Relaxed structures: amorphous Hf0.5Sn0.5O1.22N0.52 on GaN

The learned potential PET-MAD made the insulator by melting and quenching. DFT then relaxed each cell, the stacks only partly.

A cell of the glass alone (Hf19N20O46Sn19), relaxed in r2SCAN:
104
Lattice="11.4189 0.1493 -0.0076 0.1493 11.3159 -0.1157 -0.0076 -0.1157 11.5572" pbc="T T T"
N 3.984 3.192 0.116
Sn 7.39 6.012 0.125
O 6.672 0.987 0.25
N 0.972 5.193 0.217
Hf 10.694 6.522 0.157
N 2.741 0.97 0.413
N 4.323 6.238 0.69
Hf 1.86 3.207 0.789
N 9.152 5.426 0.819
Sn 2.301 6.66 0.885
O 5.011 9.302 0.937
O 1.148 9.971 1.028
Hf 4.783 1.565 1.249
O 9.154 10.497 1.334
Hf 10.774 9.509 1.82
O 0.668 2.057 1.883
Hf 1.804 0.317 2.046
O 6.752 5.782 2.072
O 10.621 7.402 2.076
O 2.785 4.363 2.244
O 5.558 3.174 2.36
Hf 4.896 5.122 2.467
O 1.845 7.076 2.788
O 3.131 1.809 2.945
Hf 8.676 5.24 2.928
Hf 5.064 9.345 2.872
N 5.502 0.451 2.989
O 8.218 3.393 3.145
O 0.248 11.121 3.056
O 4.518 7.457 3.361
Sn 10.614 1.97 3.469
N 3.106 10.364 3.524
Sn 6.898 1.991 3.652
O 10.578 5.211 3.728
O 10.997 9.021 3.838
Hf 0.148 6.907 3.903
O 6.689 9.241 3.964
Sn 2.593 3.5 4.161
O 4.125 4.925 4.33
Sn 4.063 0.621 4.452
O 8.151 0.687 4.491
O 8.113 6.318 4.54
Sn 1.232 9.91 4.5
Hf 3.183 6.815 4.718
N 0.796 2.696 4.791
O 1.635 5.375 4.866
O 1.56 8.024 5.183
Sn 7.503 10.436 5.277
O 6.332 2.758 5.377
O 3.544 2.187 5.613
Sn 11.34 4.581 5.653
O 5.47 0.162 5.966
N 0.909 11.123 6.033
O 10.036 3.025 6.087
O 9.271 10.024 6.084
N 10.61 6.468 6.176
Hf 8.479 6.586 6.414
O 3.835 6.923 6.521
O 3.417 9.758 6.735
Hf 0.387 1.686 6.788
Hf 5.26 2.34 6.93
O 6.814 9.511 7.014
O 8.237 4.809 7.304
O 0.898 3.742 7.407
N 4.81 4.228 7.535
Hf 5.057 10.293 7.582
Sn 8.903 2.841 7.705
O 6.853 6.887 7.704
Hf 1.797 10.323 7.694
N 10.022 1.055 7.937
Sn 3.365 5.626 7.897
O 9.174 8.003 7.93
Hf 9.797 10.301 7.911
Sn 11.187 7.344 7.962
O 4.466 0.831 8.324
N 6.967 2.637 8.311
O 1.493 6.19 8.297
Hf 6.447 5.013 8.38
N 0.263 9.123 8.476
N 1.369 1.035 8.55
Sn 7.341 8.461 8.988
O 10.269 3.5 9.124
O 4.689 6.31 9.339
O 5.353 9.203 9.27
Hf 0.675 4.447 9.365
N 8.316 10.238 9.389
O 2.782 4.369 9.494
O 10.745 6.178 9.615
O 2.729 10.288 9.592
Sn 10.874 1.604 9.797
Sn 2.98 1.013 9.888
Sn 6.791 2.327 10.351
N 6.492 4.417 10.491
O 0.858 2.711 10.608
Sn 1.053 9.309 10.587
O 10.98 11.132 10.59
O 8.866 1.724 10.695
N 4.585 2.146 10.698
Sn 4.381 4.787 10.693
N 6.821 7.558 10.772
Hf 4.665 8.112 10.864
N 2.532 7.924 10.968
Sn 8.68 11.125 11.156
O 10.854 8.454 11.426

A cell of the glass alone (Hf19N20O46Sn19), relaxed in r2SCAN:
104
Lattice="11.746 0.0757 -0.0415 0.0757 11.1997 -0.1128 -0.0415 -0.1128 10.9414" pbc="T T T"
O 11.323 10.792 0.005
O 7.363 4.819 0.078
Sn 9.496 4.819 0.127
O 5.388 3.191 0.203
O 2.031 5.916 0.239
O 2.499 8.769 0.306
O 7.966 1.75 0.356
O 11.392 8.056 0.429
Sn 0.732 1.113 0.475
O 11.493 4.961 0.498
Hf 9.482 0.373 0.703
O 1.834 2.766 0.843
O 4.651 7.614 0.979
N 8.815 9.772 1.041
Hf 4.103 9.812 1.065
Hf 3.81 2.374 1.184
N 9.185 6.629 1.307
Sn 7.012 3.131 1.383
O 10.802 1.768 1.53
Sn 1.398 4.83 1.846
O 3.597 0.516 1.892
O 8.532 4.074 2.228
Sn 10.822 7.462 2.34
O 5.808 9.582 2.279
O 0.978 0.207 2.382
O 3.359 4 2.415
O 5.682 2.188 2.525
Sn 7.91 6.008 2.821
Sn 7.891 9.58 2.789
O 5.887 5.607 2.944
N 0.816 6.576 2.893
O 3.312 9.098 2.914
Hf 5.139 7.779 3.123
O 0.422 3.753 3.202
Hf 0.114 1.867 3.437
N 10.02 8.822 3.64
Sn 2.542 10.908 3.626
N 7.279 7.822 3.7
O 3.501 6.546 3.751
N 7.648 0.035 4.065
Hf 4.313 4.771 4.104
Sn 1.887 7.676 4.198
Hf 6.06 1.316 4.358
O 9.206 5.76 4.362
O 10.256 1.807 4.519
N 1.785 1.417 4.6
O 4.393 0.126 4.691
N 7.668 2.787 4.948
O 4.847 2.975 4.941
Sn 9.413 3.869 5.11
O 4.901 8.111 5.244
Sn 8.944 8.051 5.163
N 2.161 9.448 5.219
O 2.644 4.254 5.443
Sn 8.795 0.834 5.556
O 5.522 5.411 5.775
Hf 3.104 2.178 5.882
N 1.022 6.926 5.986
Hf 4.142 9.913 6.153
O 9.341 9.963 6.209
N 11.052 4.003 6.268
Hf 1.018 4.944 6.404
O 6.249 1.499 6.507
Hf 6.403 3.665 6.514
N 7.942 7.354 6.734
O 8.354 4.33 6.851
Hf 5.859 7.205 6.862
O 5.885 9.4 7.124
N 3.675 0.577 7.215
Sn 1.379 8.533 7.175
N 9.573 1.369 7.415
O 1.723 2.3 7.449
O 4.362 3.26 7.546
O 3.051 9.494 7.823
Hf 10.229 10.453 7.944
Sn 8.653 5.942 7.978
N 0.507 10.252 7.95
Hf 11.099 2.864 8.137
O 6.626 5.577 8.197
Sn 5.142 1.415 8.291
Hf 2.007 0.357 8.505
N 0.923 4.507 8.5
O 6.62 2.96 8.653
O 4.944 7.643 8.772
Sn 2.776 3.625 8.903
O 6.646 0.313 9.006
Sn 8.264 1.78 9.1
N 1.459 7.518 9.065
O 10.366 8.846 9.098
Hf 6.147 9.416 9.098
O 0.408 1.569 9.444
N 9.641 3.281 9.553
N 3.929 5.118 9.647
N 9.878 6.18 9.558
O 9.161 0.054 9.682
Sn 5.815 4.565 9.738
O 7.563 8.2 9.656
O 3.506 1.887 9.78
Sn 0.334 5.979 9.88
Hf 3.455 7.065 10.272
Hf 0.786 9.15 10.254
O 4.882 10.184 10.324
O 2.044 10.923 10.321
Hf 9.262 8.129 10.618

A cell of the glass alone (Hf19N20O46Sn19), relaxed in r2SCAN:
104
Lattice="11.3119 0.1671 0.1179 0.1671 11.0389 0.0054 0.1179 0.0054 11.287" pbc="T T T"
O 2.923 7.371 0.1
Hf 2.126 5.412 0.254
Hf 7.413 8.966 0.251
Hf 4.762 3.647 0.364
Sn 11.287 10.83 0.443
O 7.344 10.901 0.431
O 5.735 7.899 0.734
O 3.282 2.2 1.025
O 0.546 4.207 1.023
O 5.957 2.007 1.107
N 8.767 2.792 1.212
O 11.273 1.605 1.327
O 6.163 4.753 1.505
O 3.6 4.898 1.5
Hf 4.252 0.426 1.62
N 0.487 9.188 1.566
O 3.815 9.523 1.69
O 1.296 6.418 1.887
Sn 2.285 8.208 1.917
O 7.575 8.926 2.315
Sn 7.105 3.208 2.405
O 9.611 10.824 2.482
Hf 5.441 8.52 2.74
Sn 10.004 1.828 2.879
Sn 0.292 5.009 2.935
O 3.852 7.202 2.888
O 9.803 6.046 3.033
O 2.947 0.675 3.113
Hf 4.939 5.436 3.052
N 5.707 10.712 3.069
Sn 7.705 10.836 3.145
O 6.425 6.786 3.266
N 5.148 3.341 3.497
Sn 10.969 9.539 3.53
O 8.022 1.755 3.557
Sn 3.315 2.433 3.859
O 10.836 3.366 3.925
O 2.04 3.975 3.892
O 1.58 8.668 3.874
O 7.606 4.323 4.06
Hf 8.259 6.2 4.253
O 10.978 0.393 4.412
O 0.562 5.644 4.938
N 10.068 8.468 5.018
N 4.63 8.857 5.07
O 5.511 5.364 5.239
Sn 5.275 10.802 5.162
N 7.414 10.799 5.25
Hf 6.145 3.495 5.432
N 4.566 1.747 5.48
O 1.873 1.96 5.475
Sn 2.633 8.465 5.512
Hf 0.69 3.676 5.624
O 3.388 6.59 5.751
N 7.398 7.526 5.767
O 9.319 5.492 5.889
Hf 0.591 0.56 6.012
Sn 8.422 9.19 6.077
Sn 5.468 7.178 6.208
Hf 10.785 6.944 6.336
O 7.88 2.74 6.54
O 2.269 10.264 6.494
N 10.947 2.444 6.98
N 2.312 4.096 7.136
Hf 7.28 0.892 7.224
Sn 3.66 2.468 7.186
N 1.452 7.747 7.164
O 5.643 10.87 7.237
N 5.404 3.417 7.418
Sn 9.072 4.14 7.634
Hf 2.808 6.152 7.623
N 8.851 10.513 7.589
N 10.861 5.274 7.925
O 0.269 10.776 7.905
O 9.886 7.855 7.96
N 4.799 6.626 8.154
O 7.668 5.393 8.26
Hf 1.765 9.492 8.522
O 3.224 1.123 8.594
Sn 1.081 4.07 8.779
Sn 5.9 4.79 8.806
Sn 10.55 1.571 8.89
O 3.684 9.115 9.103
Sn 9.764 9.612 9.133
O 6.736 0.818 9.183
Hf 5.154 10.638 9.172
N 9.097 2.897 9.471
N 1.562 5.936 9.549
Hf 10.786 6.79 9.553
O 0.298 8.626 9.634
O 6.217 9.062 9.842
N 0.635 2.469 9.927
O 6.325 3.302 10.228
O 3.135 3.68 10.29
Hf 4.732 7.584 10.29
N 9.753 0.249 10.366
O 1.711 10.865 10.393
Sn 2.527 1.655 10.515
O 5.017 5.567 10.491
O 9.093 8.259 10.507
O 4.256 0.385 10.828
Hf 7.604 1.736 10.797
O 10.075 5.444 10.762
Hf 10.368 3.601 11.344

A cell of the glass alone (Hf19N20O46Sn19), relaxed in r2SCAN:
104
Lattice="11.199 -0.056 -0.1012 -0.056 11.6104 -0.2137 -0.1012 -0.2137 11.0956" pbc="T T T"
O 9.767 7.232 -0.194
O 11.064 9.731 -0.136
N 5.281 1.263 0.177
Hf 3.185 1.553 0.249
Sn 7.452 6.127 0.167
Sn 0.946 4.274 0.299
O 10.23 3.107 0.433
Sn 9.099 9.166 0.375
N 5.547 5.209 0.467
O 7.171 8.044 0.769
O 2.979 4.861 1.014
Sn 4.981 8.267 1.02
N 8.153 10.89 1.001
N 4.856 2.13 1.307
O 1.57 2.431 1.287
N 7.542 2.847 1.442
Hf 1.449 9.822 1.355
O 2.675 0.052 1.605
O 8.751 5.623 1.64
O 1.198 7.856 1.862
O 5.42 10.084 1.939
Sn 10.468 6.885 1.999
O 0.15 5.046 2.067
Hf 9.248 3.671 2.184
Sn 4.47 5.277 2.33
N 9.645 8.724 2.404
O 0.419 11.133 2.661
N 4.445 7.221 2.796
O 2.907 9.521 2.82
Sn 7.251 10.476 2.831
Hf 1.186 1.43 2.956
Sn 6.28 2.378 2.99
Hf 4.031 11.23 3.007
O 10.437 2.139 3.099
N 5.074 3.864 3.692
Hf 2.519 7.596 3.655
N 6.093 0.476 3.778
O 3.125 1.369 3.778
O 2.596 5.252 3.798
O 9.764 4.924 3.878
Sn 10.511 9.933 3.926
O 8.881 11.205 3.856
O 8.047 3.067 4.004
O 0.34 6.854 4.039
Hf 0.576 4.771 4.17
O 1.384 2.943 4.415
Sn 3.381 3.306 4.612
O 6.573 9.507 4.608
Sn 9.3 1.566 4.76
O 7.146 6.269 4.825
N 1.034 9.27 4.961
O 4.125 10.812 5.005
Hf 8.387 4.844 5.39
O 10.824 0.447 5.512
N 3.606 8.144 5.458
Hf 6.131 7.724 5.597
O 9.844 8.771 5.562
Hf 6.041 11.391 5.639
O 9.987 3.199 5.823
O 7.602 1.351 5.926
N 2.437 7.239 5.857
Hf 0.232 7.459 5.968
Hf 2.579 9.924 6.055
O 0.819 5.301 6.156
O 3.573 3.122 6.527
O 9.608 5.936 6.646
O 7.638 8.08 6.942
O 2.304 0.287 6.974
O 7.487 3.943 6.951
O 5.322 6.163 7.001
N 7.558 10.76 7.118
Hf -0.062 3.964 7.332
Hf 9.122 9.542 7.281
O 5.159 0.808 7.367
Sn 0.326 0.701 7.466
Hf 3.637 7.235 7.498
O 5.158 8.703 7.458
O 1.195 2.468 7.849
Sn 7.836 1.073 7.889
Hf 3.441 1.768 7.933
N 2.514 9.106 8.048
N 10.907 10.549 8.007
O 10.867 7.735 8.101
O 9.794 1.777 8.161
Sn 6.48 4.97 8.249
Sn 6.718 8.613 8.742
Sn 9.446 6.367 8.804
O 5.095 3.777 9.049
N 10.363 4.567 8.989
O 3.13 6.166 9.095
N 7.318 6.667 9.203
Hf 0.662 9.262 9.216
O 8.618 9.174 9.341
Sn 3.765 10.042 9.367
O 3.044 0.264 9.577
N 7.564 1.488 9.829
Sn 9.207 3.021 9.794
O 3.034 2.781 9.871
N 5.708 9.985 9.864
N 7.616 4.227 10.01
Hf 3.677 4.71 10.254
O 2.267 9.462 10.649
Sn 6.835 -0.138 10.976
Hf 6.193 2.927 10.967

A cell of the glass alone (Hf19N20O46Sn19), relaxed in r2SCAN:
104
Lattice="11.1488 0.098 -0.0016 0.098 11.2396 -0.0481 -0.0016 -0.0481 11.5001" pbc="T T T"
O 8.967 8.926 0.228
Sn 3.251 3.163 0.303
Hf 6.895 9.699 0.27
Hf 0.47 4.981 0.413
O 5.127 4.115 0.556
O 8.684 2.824 0.75
O 3.291 7.979 0.785
O 2.587 10.783 0.884
N 2.656 5.141 0.978
N 10.683 0.952 1.054
Hf 4.74 6.502 1.225
O 5.679 8.382 1.28
O 0.14 9.105 1.32
Hf 7.058 3.872 1.374
O 8.984 6.827 1.579
Hf 3.882 9.514 1.988
O 0.034 3.985 2.089
O 6.507 5.758 2.075
N 7.822 10.019 2.147
Hf 0.856 10.817 2.16
O 5.131 11.197 2.165
Hf 10.007 2.479 2.323
Hf 9.463 8.86 2.267
O 6.223 2.616 2.518
N 3.118 2.712 2.473
Sn 2.756 4.854 2.999
Sn 4.706 1.651 3.245
O 8.44 4.245 3.244
N 3.986 6.415 3.235
Sn 8.033 6.208 3.292
O 2.437 9.945 3.332
O 10.5 10.111 3.518
N 0.255 1.128 3.592
Sn 6.603 10.441 3.625
O 8.834 1.748 3.902
O 9.239 7.701 3.996
N 4.94 9.237 3.953
Sn 1.754 2.239 4.138
O 5.975 0.949 4.678
O 3.269 1.03 4.748
N 1.919 4.169 4.694
Sn 4.906 7.336 4.765
Sn 9.801 0.237 4.915
N 6.934 6.791 4.989
Hf 3.425 10.231 5.191
Hf 8.354 3.333 5.271
N 7.929 10.36 5.267
O 10.463 3.228 5.596
O 6.493 4.107 5.713
Sn 8.192 8.369 5.67
O 1.793 9.778 6.141
Hf 0.696 4.635 6.275
O 0.518 6.652 6.419
N 3.902 8.086 6.397
O 8.258 1.661 6.481
N 9.12 5.211 6.524
O 4.922 10.588 6.572
Sn 6.663 0.38 6.658
N 10.612 0.432 6.777
Sn 4.731 3.329 6.824
Hf 7.111 5.662 7.015
Sn 2.003 7.869 7.243
N 9.5 8.509 7.156
Hf 10.229 2.297 7.426
O 1.093 2.823 7.443
N 8.685 4.042 7.364
O 6.715 7.734 7.352
N 2.543 5.224 7.493
O 5.66 1.694 7.924
Sn 10.086 6.646 7.904
Sn 5.281 9.025 7.875
Sn 0.65 10.336 7.949
O 5.621 4.818 8.117
O 11.05 4.903 8.442
N 6.876 10.497 8.403
N 2.504 6.124 8.57
Hf 1.776 3.978 8.936
O 8.189 5.947 8.916
Sn 8.58 9.302 8.86
O 1.952 0.208 9.022
O 3.838 8.901 9.247
O 9.629 2.271 9.436
Hf 8.58 4.057 9.678
N 9.903 7.658 9.675
N 10.216 10.471 9.664
O 3.631 3.764 9.813
Hf 5.951 0.993 9.884
O 6.764 2.92 10.062
Sn 5.437 4.619 10.077
O 7.145 8.308 10.219
Hf 2.76 7.267 10.345
O 1.762 9.117 10.372
Hf 3.155 10.669 10.4
O 4.638 6.376 10.654
O 5.263 10.502 10.761
Sn 9.531 0.852 10.929
O 4.026 1.429 10.862
O 1.229 3.405 10.883
O 9.807 5.078 10.937
Sn 11.037 8.83 10.852
O 7.554 0.319 10.996
Hf 8.496 6.873 10.98
O 7.232 5.157 11.05
O 0.902 6.801 11.21

A cell of the glass alone (Hf19N20O46Sn19), relaxed in r2SCAN:
104
Lattice="11.3776 -0.0136 -0.0883 -0.0136 10.9978 0.3787 -0.0883 0.3787 11.7867" pbc="T T T"
Hf 4.845 10.252 0.343
Hf 2.169 0.849 0.399
O 3.788 4.531 0.409
Hf 4.987 6.374 0.422
Hf 5.485 3.127 0.518
Sn 1.729 4.662 0.475
O 0.21 8.482 0.453
Sn 9.964 3.889 0.746
O 8.997 9.977 0.708
O 7.071 2.08 0.828
O 6.693 7.447 1.087
O 1.808 2.688 1.182
O 6.184 4.894 1.21
N 3.229 7.211 1.255
O 11.309 5.259 1.605
Sn 7.929 5.879 1.649
N 2.015 6.459 1.55
N 6.512 10.456 1.59
O 9.345 7.475 1.703
Hf 7.856 8.909 1.983
Hf 11.299 7.227 2.094
N 3.752 10.628 2.207
O 1.182 0.359 2.269
O 10.487 2.577 2.251
O 4.956 2.329 2.448
O 8.808 4.329 2.528
Sn 5.486 0.359 2.776
Sn 0.936 2.213 3.007
O 1.351 8.402 3.192
O 7.5 6.767 3.491
Hf 2.891 6.855 3.538
N 4.502 5.529 3.637
Hf 2.43 10.062 3.648
O 2.237 3.507 3.682
Sn 4.182 3.536 3.832
O 8.441 9.444 3.823
Hf 9.348 3.078 4.012
O 10.522 7.12 4.138
O 3.747 8.499 4.304
N 7.983 1.694 4.531
O 11.2 2.039 4.572
O 2.697 0.295 4.833
O 7.291 4.286 4.8
Sn 6.093 5.875 4.867
Sn 8.638 7.716 4.938
N 5.894 10.538 4.937
O 1.859 6.167 5.115
N 4.73 2.527 5.497
Sn 7.843 10.787 5.557
O 6.531 7.659 5.65
O 9.982 3.764 5.835
Sn 6.721 2.69 5.956
Sn 0.031 6.702 6.034
Sn 4.919 9.025 5.971
Hf 3.149 1.502 6.369
O 1.964 3.174 6.406
O 4.983 5.308 6.505
N 9.238 6.441 6.507
N 8.735 9.177 6.536
Hf 0.014 2.296 6.708
O 10.239 0.673 6.792
Hf 2.926 5.02 6.92
N 0.528 8.506 6.921
O 7.122 0.855 6.952
O 1.448 0.927 7.489
Sn 9.021 4.496 7.492
Sn 10.495 9.771 7.557
N 7.142 3.778 7.688
N 0.989 5.764 7.663
O 3.547 6.932 7.892
Sn 8.388 7.574 8.136
N 4.103 0.942 8.242
N 10.641 3.342 8.387
Sn 1.716 7.691 8.443
N 3.721 4.12 8.494
O 6.615 6.799 8.475
Hf 5.655 4.972 8.577
O 6.244 9.3 8.748
Sn 5.978 11.203 8.762
O 9.434 5.875 9.02
Hf 4.733 8.076 9.246
O 9.382 8.895 9.258
O 0.225 9.948 9.383
Sn -0.001 5.315 9.452
N 2.812 9.091 9.463
Hf 4.014 2.521 9.617
Hf 1.889 11.056 9.636
O 9.138 0.66 9.896
O 2.187 2.012 10.137
Sn 10.692 2.24 10.146
O 5.655 3.62 10.263
O 4.954 6.361 10.267
O 6.207 0.523 10.354
N 1.285 6.751 10.386
Hf 10.264 10.064 10.906
N 0.341 0.628 10.973
N 0.08 4.142 11.136
O 4.775 8.776 11.26
Hf 7.849 1.047 11.541
O 9.239 2.604 11.497
Hf 1.979 8.385 11.509
O 2.683 10.457 11.618
O 4.175 1.769 11.656
O 8.665 5.616 11.764
